Relaxed crystal structures

Ba7Sn(BO3)6 (R-3), relaxed in r2SCAN:
{"group": "R-3", "cell": {"a": 13.11, "c": 9.603}, "sites": [["Ba", "3a", 0, 0, 0], ["Ba", "18f", 0.0357, 0.4665, 0.3037], ["Sn", "3b", 0, 0, 0.5], ["B", "18f", 0.0571, 0.1913, 0.2518], ["O", "18f", 0.0067, 0.2537, 0.2021], ["O", "18f", 0.0315, 0.1494, 0.3907], ["O", "18f", 0.0383, 0.866, 0.1755]]}

Ba4Hf3O10 (I4/mmm), relaxed in r2SCAN:
{"group": "I4/mmm", "cell": {"a": 4.175, "c": 30.163}, "sites": [["Ba", "4e", 0, 0, 0.2963], ["Ba", "4e", 0, 0, 0.4312], ["Hf", "2a", 0, 0, 0], ["Hf", "4e", 0, 0, 0.1394], ["O", "4c", 0, 0.5, 0], ["O", "4e", 0, 0, 0.0693], ["O", "4e", 0, 0, 0.2082], ["O", "8g", 0, 0.5, 0.1386]]}

SnGeO4 (I41md), relaxed in r2SCAN:
{"group": "I4_1md", "cell": {"a": 6.506, "c": 6.074}, "sites": [["Sn", "4a", 0, 0, 0], ["Ge", "4a", 0, 0, 0.497], ["O", "8b", 0, 0.1902, 0.2671], ["O", "8b", 0, 0.1944, 0.7327]]}
